Relaxed structures from a DFT study of these cases:
- MoCl5 adsorbed on a full inhibitor layer of 1,2,4-triazole (bound by triazole → C2H2N3* + ½ H2; 5.6 per nm²) on bare TiN(100)
- the reaction MoCl5 → MoCl4* + Cl* at a full inhibitor layer of 1,2,4-triazole (bound by triazole → C2H2N3* + ½ H2; 5.6 per nm²) on bare TiN(100)
- the reaction [C2H2N3]* + MoCl5 → Cl* + [C2H2N3]MoCl4* at a full inhibitor layer of 1,2,4-triazole (bound by triazole → C2H2N3* + ½ H2; 5.6 per nm²) on bare TiN(100)
- MoCl5 adsorbed on a full inhibitor layer of 1,2,4-triazole (bound by triazole → C2H2N3* + ½ H2; 5.6 per nm²), less one molecule per cell, on bare TiN(100)
- the reaction MoCl5 → MoCl4* + Cl* at a full inhibitor layer of 1,2,4-triazole (bound by triazole → C2H2N3* + ½ H2; 5.6 per nm²), less one molecule per cell, on bare TiN(100)

They can include metastable forms and reference structures, such as a clean host or a free molecule. Learned potentials proposed many of the starting structures, and made any amorphous part.

A slab (C18Cl5H18MoN107Ti80, net moment 2 μB), relaxed in r2SCAN+rVV10 with the first 80 atoms held:
229
Lattice="13.3585 0 0 0 13.3585 0 0 0 27.5" pbc="T T F"
N 0 0 6
N 6.679 0 6
Ti 4.676 0.668 6
Ti 11.355 0.668 6
N 2.672 1.336 6
N 9.351 1.336 6
Ti 0.668 2.004 6
Ti 7.347 2.004 6
N 5.343 2.672 6
N 12.023 2.672 6
Ti 3.34 3.34 6
Ti 10.019 3.34 6
N 1.336 4.008 6
N 8.015 4.008 6
Ti 6.011 4.676 6
Ti 12.691 4.676 6
N 4.008 5.343 6
N 10.687 5.343 6
Ti 2.004 6.011 6
Ti 8.683 6.011 6
N 0 6.679 6
N 6.679 6.679 6
Ti 4.676 7.347 6
Ti 11.355 7.347 6
N 2.672 8.015 6
N 9.351 8.015 6
Ti 0.668 8.683 6
Ti 7.347 8.683 6
N 5.343 9.351 6
N 12.023 9.351 6
Ti 3.34 10.019 6
Ti 10.019 10.019 6
N 1.336 10.687 6
N 8.015 10.687 6
Ti 6.011 11.355 6
Ti 12.691 11.355 6
N 4.008 12.023 6
N 10.687 12.023 6
Ti 2.004 12.691 6
Ti 8.683 12.691 6
Ti 0 0 8.112
Ti 6.679 0 8.112
N 4.676 0.668 8.112
N 11.355 0.668 8.112
Ti 2.672 1.336 8.112
Ti 9.351 1.336 8.112
N 0.668 2.004 8.112
N 7.347 2.004 8.112
Ti 5.343 2.672 8.112
Ti 12.023 2.672 8.112
N 3.34 3.34 8.112
N 10.019 3.34 8.112
Ti 1.336 4.008 8.112
Ti 8.015 4.008 8.112
N 6.011 4.676 8.112
N 12.691 4.676 8.112
Ti 4.008 5.343 8.112
Ti 10.687 5.343 8.112
N 2.004 6.011 8.112
N 8.683 6.011 8.112
Ti 0 6.679 8.112
Ti 6.679 6.679 8.112
N 4.676 7.347 8.112
N 11.355 7.347 8.112
Ti 2.672 8.015 8.112
Ti 9.351 8.015 8.112
N 0.668 8.683 8.112
N 7.347 8.683 8.112
Ti 5.343 9.351 8.112
Ti 12.023 9.351 8.112
N 3.34 10.019 8.112
N 10.019 10.019 8.112
Ti 1.336 10.687 8.112
Ti 8.015 10.687 8.112
N 6.011 11.355 8.112
N 12.691 11.355 8.112
Ti 4.008 12.023 8.112
Ti 10.687 12.023 8.112
N 2.004 12.691 8.112
N 8.683 12.691 8.112
Ti 4.669 0.67 10.225
Ti 11.352 0.672 10.212
N 9.352 1.331 10.25
Ti 0.675 2.007 10.216
Ti 7.36 1.989 10.221
N 5.355 2.668 10.244
Ti 3.355 3.344 10.22
Ti 10.023 3.345 10.248
Ti 6.029 4.674 10.207
Ti 12.692 4.673 10.235
N 4.011 5.351 10.246
Ti 1.998 6.019 10.244
N 6.681 6.677 10.246
Ti 11.353 7.348 10.243
Ti 4.661 7.361 10.238
Ti 0.67 8.68 10.244
Ti 7.339 8.675 10.231
Ti 10.021 10.017 10.225
Ti 5.999 11.341 10.24
Ti 12.69 11.37 10.223
N 10.679 12.025 10.249
Ti 8.667 12.674 10.22
N 0.006 0.006 10.251
N 2.675 1.34 10.258
N 12.023 2.675 10.251
N 1.346 4.014 10.252
N 8.028 4.002 10.257
N 10.693 5.343 10.271
Ti 8.698 6.007 10.256
N 13.355 6.678 10.271
N 2.665 8.02 10.27
N 9.348 8.013 10.262
N 5.33 9.352 10.268
N 12.025 9.355 10.255
Ti 3.321 10.027 10.258
N 1.328 10.693 10.275
N 8.009 10.674 10.258
N 4.003 12.025 10.273
Ti 2.008 12.694 10.256
N 6.671 13.348 10.253
N 11.346 0.669 12.193
N 0.686 2.012 12.199
N 6.028 4.663 12.179
N 4.664 0.726 12.258
N 7.374 1.944 12.264
N 3.406 3.365 12.263
N 12.723 4.631 12.286
Ti 4.03 5.336 12.341
Ti 6.7 6.659 12.343
N 4.653 7.373 12.269
N 11.337 7.394 12.301
N 7.308 8.65 12.272
N 0.662 8.655 12.275
N 10.054 10.047 12.277
N 6.023 11.315 12.281
N 12.653 11.42 12.254
N 8.629 12.649 12.269
Ti 0.003 0.022 12.385
Ti 9.349 1.325 12.373
Ti 2.675 1.372 12.391
Ti 5.378 2.665 12.362
Ti 12.029 2.663 12.38
N 10.031 3.323 12.424
Ti 1.358 4.019 12.371
Ti 8.035 3.991 12.378
Ti 10.689 5.338 12.4
N 2.007 5.995 12.385
N 8.687 6.006 12.434
Ti 13.349 6.673 12.402
Ti 2.654 8.013 12.412
Ti 9.349 8.011 12.385
Ti 5.311 9.347 12.382
Ti 12.009 9.365 12.371
N 3.315 10.046 12.372
Ti 1.314 10.71 12.405
Ti 8.014 10.654 12.385
Ti 3.992 12.045 12.4
Ti 10.67 12.041 12.375
N 1.996 12.713 12.443
Ti 6.682 13.326 12.374
N 4.797 5.611 14.348
N 6.032 6.246 14.343
N 9.653 0.611 14.372
N 12.995 0.727 14.371
N 12.398 1.968 14.362
N 2.357 2.145 14.419
N 6.108 2.968 14.383
N 1.756 3.384 14.372
N 7.329 3.602 14.376
N 11.416 5.67 14.425
N 12.629 6.323 14.437
N 9.022 8.715 14.397
N 12.642 9.766 14.372
N 8.405 9.946 14.407
N 0.489 10.429 14.382
N 4.701 12.51 14.372
N 10.267 12.736 14.388
N 5.977 13.027 14.389
Cl 2.456 8.026 14.858
Cl 5.256 9.494 14.948
C 4.293 5.811 15.543
C 6.172 6.781 15.535
C 12.26 2.302 15.648
C 1.659 3.786 15.642
C 4.328 12.445 15.646
C 13.156 0.425 15.663
C 9.42 0.908 15.652
C 2.564 1.913 15.719
C 5.747 2.909 15.666
C 7.584 3.881 15.653
C 11.082 5.535 15.708
C 12.906 6.538 15.728
C 9.181 8.39 15.683
C 12.335 9.573 15.659
C 8.237 10.25 15.695
C 0.799 10.575 15.666
C 10.343 12.399 15.679
C 6.255 13.229 15.681
H 7.023 7.364 15.845
H 1.199 4.723 15.918
H 3.34 5.438 15.87
H 7.195 0.274 16.019
H 8.948 1.83 15.955
H 4.824 2.463 15.995
H 11.833 3.242 15.959
H 8.469 4.409 15.963
H 10.18 5.037 16.021
H 9.655 7.472 15.995
H 11.435 9.071 15.974
H 1.717 11.026 15.998
H 7.754 11.157 16.023
H 10.796 11.48 16.016
H 3.375 12.051 15.952
H 0.23 12.853 15.992
H 3.019 1.007 16.084
H 0.437 7.054 16.053
N 5.099 6.561 16.317
N 12.715 1.374 16.487
N 2.162 2.911 16.511
N 6.639 3.462 16.494
N 8.714 9.316 16.524
N 13.245 10.068 16.498
N 5.258 12.883 16.497
N 9.819 13.314 16.497
N 11.97 6.057 16.555
Mo 4.138 8.44 16.988
Cl 3.173 10.363 17.84
Cl 2.659 7.092 18.05
Cl 5.927 8.714 18.306

A slab (C18Cl5H18MoN107Ti80, net moment 1.1 μB), relaxed in r2SCAN+rVV10 with the first 80 atoms held:
229
Lattice="13.3585 0 0 0 13.3585 0 0 0 27.5" pbc="T T F"
N 0 0 6
N 6.679 0 6
Ti 4.676 0.668 6
Ti 11.355 0.668 6
N 2.672 1.336 6
N 9.351 1.336 6
Ti 0.668 2.004 6
Ti 7.347 2.004 6
N 5.343 2.672 6
N 12.023 2.672 6
Ti 3.34 3.34 6
Ti 10.019 3.34 6
N 1.336 4.008 6
N 8.015 4.008 6
Ti 6.011 4.676 6
Ti 12.691 4.676 6
N 4.008 5.343 6
N 10.687 5.343 6
Ti 2.004 6.011 6
Ti 8.683 6.011 6
N 0 6.679 6
N 6.679 6.679 6
Ti 4.676 7.347 6
Ti 11.355 7.347 6
N 2.672 8.015 6
N 9.351 8.015 6
Ti 0.668 8.683 6
Ti 7.347 8.683 6
N 5.343 9.351 6
N 12.023 9.351 6
Ti 3.34 10.019 6
Ti 10.019 10.019 6
N 1.336 10.687 6
N 8.015 10.687 6
Ti 6.011 11.355 6
Ti 12.691 11.355 6
N 4.008 12.023 6
N 10.687 12.023 6
Ti 2.004 12.691 6
Ti 8.683 12.691 6
Ti 0 0 8.112
Ti 6.679 0 8.112
N 4.676 0.668 8.112
N 11.355 0.668 8.112
Ti 2.672 1.336 8.112
Ti 9.351 1.336 8.112
N 0.668 2.004 8.112
N 7.347 2.004 8.112
Ti 5.343 2.672 8.112
Ti 12.023 2.672 8.112
N 3.34 3.34 8.112
N 10.019 3.34 8.112
Ti 1.336 4.008 8.112
Ti 8.015 4.008 8.112
N 6.011 4.676 8.112
N 12.691 4.676 8.112
Ti 4.008 5.343 8.112
Ti 10.687 5.343 8.112
N 2.004 6.011 8.112
N 8.683 6.011 8.112
Ti 0 6.679 8.112
Ti 6.679 6.679 8.112
N 4.676 7.347 8.112
N 11.355 7.347 8.112
Ti 2.672 8.015 8.112
Ti 9.351 8.015 8.112
N 0.668 8.683 8.112
N 7.347 8.683 8.112
Ti 5.343 9.351 8.112
Ti 12.023 9.351 8.112
N 3.34 10.019 8.112
N 10.019 10.019 8.112
Ti 1.336 10.687 8.112
Ti 8.015 10.687 8.112
N 6.011 11.355 8.112
N 12.691 11.355 8.112
Ti 4.008 12.023 8.112
Ti 10.687 12.023 8.112
N 2.004 12.691 8.112
N 8.683 12.691 8.112
Ti 4.667 0.667 10.237
Ti 11.351 0.67 10.219
Ti 0.676 2.011 10.224
Ti 7.355 1.99 10.234
Ti 3.36 3.348 10.224
Ti 6.028 4.673 10.218
Ti 12.689 4.668 10.24
N 4.008 5.345 10.244
Ti 1.988 5.996 10.239
N 6.687 6.675 10.244
Ti 4.68 7.327 10.195
N 2.663 8.019 10.239
Ti 0.641 8.684 10.224
Ti 7.365 8.669 10.212
N 5.334 9.354 10.231
Ti 10.03 10.022 10.234
Ti 3.309 10.055 10.241
Ti 6.014 11.368 10.217
Ti 12.698 11.367 10.235
Ti 8.669 12.679 10.226
N 0.006 0.004 10.251
N 6.672 -0.001 10.258
N 2.676 1.34 10.261
N 9.35 1.334 10.255
N 5.354 2.669 10.256
N 12.022 2.672 10.259
Ti 10.022 3.345 10.255
N 1.344 4.007 10.257
N 8.025 4.003 10.266
N 10.691 5.343 10.281
Ti 8.693 6.006 10.263
N 13.351 6.675 10.261
Ti 11.347 7.347 10.252
N 9.354 8.013 10.267
N 12.02 9.357 10.262
N 1.326 10.692 10.271
N 8.015 10.677 10.253
N 4.005 12.029 10.267
N 10.681 12.024 10.257
Ti 2.008 12.693 10.252
N 11.344 0.666 12.198
N 0.686 2.008 12.205
N 6.014 4.689 12.208
N 4.647 7.392 12.227
Ti 2.662 8.015 12.227
Ti 5.319 9.351 12.207
N 4.661 0.716 12.288
N 7.367 1.951 12.287
N 3.403 3.373 12.268
N 12.723 4.625 12.286
Ti 4.017 5.358 12.345
Ti 6.676 6.677 12.347
N 11.333 7.397 12.304
N 0.673 8.641 12.271
N 7.296 8.655 12.251
N 10.05 10.052 12.302
N 6.024 11.306 12.269
N 12.671 11.409 12.289
N 8.626 12.649 12.27
Ti 0.012 0.001 12.379
Ti 9.345 1.333 12.378
Ti 2.682 1.361 12.391
Ti 5.373 2.679 12.383
Ti 12.036 2.652 12.396
N 10.03 3.325 12.435
Ti 1.361 4.015 12.385
Ti 8.029 4.009 12.391
Ti 10.691 5.336 12.412
N 2.01 6.017 12.412
N 8.681 6.014 12.442
Ti 0 6.675 12.382
Ti 9.347 8.016 12.395
Ti 12.023 9.38 12.387
N 3.334 10.011 12.41
Ti 1.336 10.683 12.406
Ti 8.005 10.656 12.375
Ti 3.997 12.018 12.396
Ti 10.663 12.041 12.386
N 2.003 12.702 12.433
Ti 6.667 13.326 12.385
N 9.634 0.621 14.374
N 13.012 0.671 14.355
N 12.416 1.91 14.386
N 2.374 2.113 14.405
N 6.086 3.047 14.411
N 1.767 3.35 14.395
N 7.307 3.686 14.388
N 11.459 5.682 14.44
N 4.678 5.812 14.378
N 12.673 6.331 14.4
N 5.901 6.455 14.381
N 8.955 8.715 14.41
N 12.706 9.751 14.41
N 8.272 9.914 14.41
N 0.639 10.238 14.43
N 4.724 12.339 14.401
N 10.237 12.742 14.403
N 5.947 12.978 14.418
C 13.14 0.301 15.632
C 9.342 0.904 15.645
C 4.167 5.99 15.584
C 6.037 6.982 15.585
C 2.572 1.83 15.695
C 12.244 2.18 15.684
C 5.704 3.067 15.691
C 1.655 3.699 15.681
C 7.541 4.044 15.65
C 11.189 5.544 15.74
C 13.016 6.541 15.672
C 9.126 8.408 15.699
C 12.387 9.54 15.69
C 0.987 10.245 15.721
C 8.079 10.214 15.698
C 4.342 12.276 15.676
C 10.244 12.386 15.691
C 6.179 13.253 15.705
H 8.869 1.832 15.934
H 8.417 4.602 15.939
H 3.22 5.596 15.91
H 6.885 7.559 15.916
H 0.208 12.71 15.92
H 7.07 0.394 16.044
H 3.039 0.915 16.024
H 4.774 2.641 16.034
H 11.809 3.105 16.03
H 1.179 4.616 15.997
H 0.568 7.051 15.959
H 9.642 7.514 16.019
H 11.426 9.155 15.993
H 7.553 11.099 16.02
H 10.669 11.456 16.035
H 3.414 11.82 15.979
H 10.302 5.047 16.1
H 1.975 10.513 16.061
N 4.979 6.714 16.363
N 12.678 1.21 16.49
N 2.155 2.792 16.521
N 6.582 3.672 16.498
N 12.122 6.061 16.543
N 8.602 9.31 16.533
N 0.013 9.839 16.538
N 5.209 12.833 16.523
N 9.69 13.296 16.495
Cl 4.982 9.494 17.238
Cl 2.328 7.642 17.685
Mo 4.576 7.505 18.421
Cl 6.829 7.164 18.78
Cl 4.177 5.307 18.85
Cl 4.187 8.522 20.373

A slab (C18H18N107Ti80), relaxed in r2SCAN+rVV10 with the first 80 atoms held:
223
Lattice="13.3585 0 0 0 13.3585 0 0 0 25" pbc="T T F"
N 0 0 6
N 6.679 0 6
Ti 4.676 0.668 6
Ti 11.355 0.668 6
N 2.672 1.336 6
N 9.351 1.336 6
Ti 0.668 2.004 6
Ti 7.347 2.004 6
N 5.343 2.672 6
N 12.023 2.672 6
Ti 3.34 3.34 6
Ti 10.019 3.34 6
N 1.336 4.008 6
N 8.015 4.008 6
Ti 6.011 4.676 6
Ti 12.691 4.676 6
N 4.008 5.343 6
N 10.687 5.343 6
Ti 2.004 6.011 6
Ti 8.683 6.011 6
N 0 6.679 6
N 6.679 6.679 6
Ti 4.676 7.347 6
Ti 11.355 7.347 6
N 2.672 8.015 6
N 9.351 8.015 6
Ti 0.668 8.683 6
Ti 7.347 8.683 6
N 5.343 9.351 6
N 12.023 9.351 6
Ti 3.34 10.019 6
Ti 10.019 10.019 6
N 1.336 10.687 6
N 8.015 10.687 6
Ti 6.011 11.355 6
Ti 12.691 11.355 6
N 4.008 12.023 6
N 10.687 12.023 6
Ti 2.004 12.691 6
Ti 8.683 12.691 6
Ti 0 0 8.112
Ti 6.679 0 8.112
N 4.676 0.668 8.112
N 11.355 0.668 8.112
Ti 2.672 1.336 8.112
Ti 9.351 1.336 8.112
N 0.668 2.004 8.112
N 7.347 2.004 8.112
Ti 5.343 2.672 8.112
Ti 12.023 2.672 8.112
N 3.34 3.34 8.112
N 10.019 3.34 8.112
Ti 1.336 4.008 8.112
Ti 8.015 4.008 8.112
N 6.011 4.676 8.112
N 12.691 4.676 8.112
Ti 4.008 5.343 8.112
Ti 10.687 5.343 8.112
N 2.004 6.011 8.112
N 8.683 6.011 8.112
Ti 0 6.679 8.112
Ti 6.679 6.679 8.112
N 4.676 7.347 8.112
N 11.355 7.347 8.112
Ti 2.672 8.015 8.112
Ti 9.351 8.015 8.112
N 0.668 8.683 8.112
N 7.347 8.683 8.112
Ti 5.343 9.351 8.112
Ti 12.023 9.351 8.112
N 3.34 10.019 8.112
N 10.019 10.019 8.112
Ti 1.336 10.687 8.112
Ti 8.015 10.687 8.112
N 6.011 11.355 8.112
N 12.691 11.355 8.112
Ti 4.008 12.023 8.112
Ti 10.687 12.023 8.112
N 2.004 12.691 8.112
N 8.683 12.691 8.112
Ti 4.668 0.666 10.236
Ti 11.35 0.67 10.218
Ti 0.675 2.01 10.224
Ti 7.355 1.992 10.235
Ti 3.361 3.349 10.223
Ti 6.027 4.676 10.22
Ti 12.689 4.668 10.242
N 4.008 5.346 10.247
Ti 1.989 5.994 10.239
Ti 4.68 7.326 10.191
N 2.663 8.02 10.237
Ti 0.641 8.684 10.224
Ti 7.365 8.666 10.214
N 5.334 9.354 10.229
Ti 10.03 10.021 10.234
Ti 3.309 10.056 10.241
Ti 6.016 11.369 10.216
Ti 12.698 11.367 10.235
Ti 8.669 12.68 10.226
N 0.005 0.004 10.251
N 6.672 0 10.258
N 2.677 1.339 10.257
N 9.35 1.334 10.255
N 5.355 2.67 10.258
N 12.022 2.672 10.258
Ti 10.022 3.346 10.257
N 1.345 4.006 10.26
N 8.024 4.003 10.267
N 10.691 5.343 10.283
Ti 8.693 6.006 10.264
N 6.687 6.675 10.252
N 13.352 6.674 10.259
Ti 11.346 7.345 10.253
N 9.354 8.013 10.267
N 12.019 9.356 10.26
N 1.325 10.691 10.269
N 8.015 10.676 10.253
N 4.005 12.029 10.265
N 10.681 12.024 10.256
Ti 2.007 12.692 10.252
N 11.344 0.665 12.199
N 0.686 2.007 12.205
N 6.013 4.692 12.213
N 4.644 7.398 12.213
Ti 2.662 8.018 12.223
Ti 5.322 9.351 12.203
N 4.662 0.712 12.291
N 7.366 1.953 12.29
N 3.405 3.375 12.267
N 12.723 4.625 12.29
N 11.335 7.393 12.31
N 0.674 8.644 12.274
N 7.295 8.654 12.254
N 10.048 10.05 12.302
N 6.027 11.306 12.267
N 12.669 11.407 12.29
N 8.626 12.65 12.27
Ti 0.01 0.007 12.378
Ti 2.688 1.348 12.379
Ti 9.345 1.329 12.377
Ti 5.373 2.684 12.385
Ti 12.031 2.655 12.392
N 10.03 3.326 12.436
Ti 1.364 4.004 12.388
Ti 8.033 4.009 12.391
Ti 10.699 5.342 12.413
Ti 4.014 5.358 12.361
N 2.012 6.015 12.412
N 8.679 6.014 12.444
Ti 0.005 6.672 12.375
Ti 6.67 6.673 12.372
Ti 9.344 8.016 12.391
Ti 12.022 9.373 12.378
N 3.334 10.009 12.412
Ti 1.329 10.689 12.399
Ti 8.008 10.66 12.371
Ti 3.999 12.013 12.391
Ti 10.667 12.039 12.384
N 2.002 12.701 12.432
Ti 6.66 13.333 12.381
N 9.637 0.615 14.376
N 13.011 0.686 14.359
N 12.404 1.92 14.383
N 2.405 2.074 14.385
N 6.087 3.066 14.415
N 1.784 3.303 14.407
N 7.309 3.7 14.385
N 4.636 5.854 14.369
N 12.705 6.329 14.406
N 5.854 6.494 14.389
N 8.951 8.71 14.412
N 12.7 9.732 14.412
N 8.277 9.912 14.417
N 0.614 10.261 14.433
N 4.743 12.295 14.408
N 10.239 12.736 14.403
N 5.934 12.987 14.426
N 11.485 5.694 14.459
C 4.031 6.207 15.507
C 5.872 7.181 15.537
C 13.13 0.321 15.638
C 9.337 0.893 15.646
C 7.534 4.093 15.638
C 2.62 1.761 15.664
C 12.217 2.191 15.677
C 5.694 3.125 15.69
C 1.68 3.618 15.701
C 13.07 6.52 15.675
C 9.086 8.373 15.695
C 12.394 9.487 15.688
C 8.057 10.189 15.706
C 0.963 10.269 15.722
C 4.427 12.107 15.69
C 10.238 12.374 15.689
C 6.21 13.179 15.718
C 11.233 5.547 15.761
H 3.058 5.828 15.778
H 6.713 7.781 15.848
H 8.862 1.821 15.934
H 8.412 4.654 15.914
H 0.626 7.027 15.947
H 0.206 12.735 15.931
H 3.103 0.843 15.963
H 4.758 2.714 16.034
H 11.768 3.111 16.016
H 1.187 4.516 16.041
H 9.585 7.467 16.006
H 11.448 9.063 15.987
H 7.538 11.077 16.032
H 10.66 11.441 16.03
H 3.542 11.575 15.994
H 7.088 0.344 16.057
H 10.345 5.057 16.129
H 1.925 10.612 16.061
N 4.76 7.028 16.265
N 12.652 1.227 16.49
N 2.197 2.697 16.517
N 6.568 3.747 16.489
N 8.549 9.262 16.537
N 0.013 9.809 16.54
N 5.303 12.643 16.542
N 9.68 13.281 16.495
N 12.185 6.044 16.557

A slab (C18Cl5H18MoN107Ti80, net moment 1.8 μB), relaxed in r2SCAN+rVV10 with the first 80 atoms held:
229
Lattice="13.3585 0 0 0 13.3585 0 0 0 27.5" pbc="T T F"
N 0 0 6
N 6.679 0 6
Ti 4.676 0.668 6
Ti 11.355 0.668 6
N 2.672 1.336 6
N 9.351 1.336 6
Ti 0.668 2.004 6
Ti 7.347 2.004 6
N 5.343 2.672 6
N 12.023 2.672 6
Ti 3.34 3.34 6
Ti 10.019 3.34 6
N 1.336 4.008 6
N 8.015 4.008 6
Ti 6.011 4.676 6
Ti 12.691 4.676 6
N 4.008 5.343 6
N 10.687 5.343 6
Ti 2.004 6.011 6
Ti 8.683 6.011 6
N 0 6.679 6
N 6.679 6.679 6
Ti 4.676 7.347 6
Ti 11.355 7.347 6
N 2.672 8.015 6
N 9.351 8.015 6
Ti 0.668 8.683 6
Ti 7.347 8.683 6
N 5.343 9.351 6
N 12.023 9.351 6
Ti 3.34 10.019 6
Ti 10.019 10.019 6
N 1.336 10.687 6
N 8.015 10.687 6
Ti 6.011 11.355 6
Ti 12.691 11.355 6
N 4.008 12.023 6
N 10.687 12.023 6
Ti 2.004 12.691 6
Ti 8.683 12.691 6
Ti 0 0 8.112
Ti 6.679 0 8.112
N 4.676 0.668 8.112
N 11.355 0.668 8.112
Ti 2.672 1.336 8.112
Ti 9.351 1.336 8.112
N 0.668 2.004 8.112
N 7.347 2.004 8.112
Ti 5.343 2.672 8.112
Ti 12.023 2.672 8.112
N 3.34 3.34 8.112
N 10.019 3.34 8.112
Ti 1.336 4.008 8.112
Ti 8.015 4.008 8.112
N 6.011 4.676 8.112
N 12.691 4.676 8.112
Ti 4.008 5.343 8.112
Ti 10.687 5.343 8.112
N 2.004 6.011 8.112
N 8.683 6.011 8.112
Ti 0 6.679 8.112
Ti 6.679 6.679 8.112
N 4.676 7.347 8.112
N 11.355 7.347 8.112
Ti 2.672 8.015 8.112
Ti 9.351 8.015 8.112
N 0.668 8.683 8.112
N 7.347 8.683 8.112
Ti 5.343 9.351 8.112
Ti 12.023 9.351 8.112
N 3.34 10.019 8.112
N 10.019 10.019 8.112
Ti 1.336 10.687 8.112
Ti 8.015 10.687 8.112
N 6.011 11.355 8.112
N 12.691 11.355 8.112
Ti 4.008 12.023 8.112
Ti 10.687 12.023 8.112
N 2.004 12.691 8.112
N 8.683 12.691 8.112
Ti 4.669 0.671 10.23
Ti 11.35 0.672 10.216
Ti 0.674 2.007 10.22
Ti 7.357 1.988 10.234
Ti 3.356 3.35 10.228
Ti 6.031 4.674 10.219
Ti 12.693 4.671 10.242
Ti 1.999 6.018 10.243
N 6.682 6.676 10.244
Ti 4.647 7.334 10.209
Ti 0.673 8.675 10.244
Ti 7.366 8.663 10.212
N 5.333 9.351 10.231
Ti 3.3 10.032 10.233
Ti 10.024 10.022 10.23
Ti 6.013 11.367 10.218
Ti 12.695 11.367 10.229
Ti 8.668 12.678 10.226
N 0.004 0.005 10.253
N 2.676 1.34 10.254
N 9.35 1.334 10.255
N 5.354 2.669 10.252
N 12.021 2.675 10.254
Ti 10.02 3.348 10.255
N 1.346 4.013 10.263
N 8.025 4.003 10.266
N 4.009 5.343 10.252
N 10.694 5.344 10.28
Ti 8.699 6.004 10.262
N 13.354 6.676 10.268
Ti 11.349 7.35 10.252
N 2.663 8.019 10.261
N 9.355 8.012 10.263
N 12.027 9.355 10.263
N 1.323 10.693 10.272
N 8.012 10.675 10.251
N 4.003 12.023 10.262
N 10.68 12.024 10.252
Ti 2.008 12.694 10.253
N 6.672 13.356 10.258
N 11.341 0.667 12.198
N 0.684 2.01 12.203
N 6.022 4.681 12.207
N 4.651 7.381 12.225
Ti 5.321 9.345 12.206
N 4.661 0.705 12.29
N 7.371 1.948 12.281
N 3.406 3.369 12.27
N 12.723 4.627 12.291
Ti 6.686 6.681 12.345
N 11.339 7.396 12.309
N 0.674 8.652 12.278
N 7.297 8.654 12.255
N 3.338 10.041 12.348
N 10.048 10.049 12.296
N 6.028 11.303 12.263
N 12.658 11.415 12.27
N 8.624 12.649 12.267
Ti 0 0.023 12.386
Ti 2.686 1.345 12.376
Ti 9.346 1.326 12.38
Ti 5.373 2.671 12.373
Ti 12.027 2.666 12.384
N 10.028 3.327 12.431
Ti 1.366 3.998 12.389
Ti 8.025 4.009 12.394
Ti 10.694 5.344 12.414
Ti 4.033 5.352 12.365
N 2.009 5.997 12.386
N 8.681 6.014 12.439
Ti 0.003 6.671 12.389
Ti 9.347 8.018 12.387
Ti 12.015 9.369 12.382
Ti 1.316 10.712 12.403
Ti 8.003 10.655 12.373
Ti 4 12.014 12.383
Ti 10.668 12.036 12.379
N 1.998 12.704 12.433
Ti 6.657 13.329 12.384
Ti 2.664 8.023 12.472
N 9.644 0.595 14.381
N 12.982 0.73 14.376
N 12.382 1.968 14.366
N 2.394 2.059 14.383
N 6.097 2.977 14.399
N 1.789 3.295 14.408
N 7.292 3.659 14.398
N 4.785 5.714 14.402
N 12.688 6.318 14.414
N 5.942 6.462 14.362
N 8.975 8.713 14.408
N 12.677 9.759 14.398
N 8.274 9.9 14.42
N 0.53 10.411 14.416
N 4.744 12.244 14.394
N 10.244 12.714 14.393
N 5.917 12.966 14.433
N 11.458 5.701 14.451
Cl 2.766 8.142 14.768
C 12.17 2.269 15.649
C 6.149 6.891 15.594
C 13.072 0.394 15.666
C 9.335 0.85 15.655
C 2.602 1.737 15.661
C 5.759 2.857 15.684
C 1.687 3.608 15.704
C 7.555 3.907 15.681
C 4.388 5.725 15.662
C 13.037 6.517 15.687
C 9.121 8.374 15.691
C 12.374 9.533 15.679
C 8.041 10.159 15.711
C 0.846 10.519 15.706
C 4.466 11.944 15.664
C 10.232 12.329 15.672
C 6.217 13.07 15.73
C 11.179 5.575 15.751
H 6.972 7.517 15.892
H 3.632 11.32 15.938
H 3.064 0.804 15.955
H 8.856 1.769 15.96
H 4.856 2.366 16.008
H 11.721 3.2 15.957
H 1.224 4.522 16.045
H 8.421 4.465 15.998
H 3.513 5.216 16.024
H 0.602 7.006 15.96
H 9.639 7.479 15.999
H 11.471 9.027 15.982
H 1.754 10.988 16.044
H 7.492 11.025 16.046
H 10.65 11.39 16
H 0.131 12.814 15.993
H 7.088 0.234 16.09
H 10.273 5.112 16.107
N 5.209 6.444 16.442
N 12.582 1.321 16.489
N 2.192 2.676 16.516
N 6.64 3.417 16.519
N 8.556 9.241 16.536
N 13.292 9.999 16.529
N 5.346 12.447 16.531
N 9.671 13.223 16.489
N 12.125 6.065 16.556
Cl 4.89 9.118 17.8
Cl 7.269 6.269 18.628
Mo 5.141 7.019 18.598
Cl 3.361 5.627 18.675
Cl 5.062 7.592 20.799
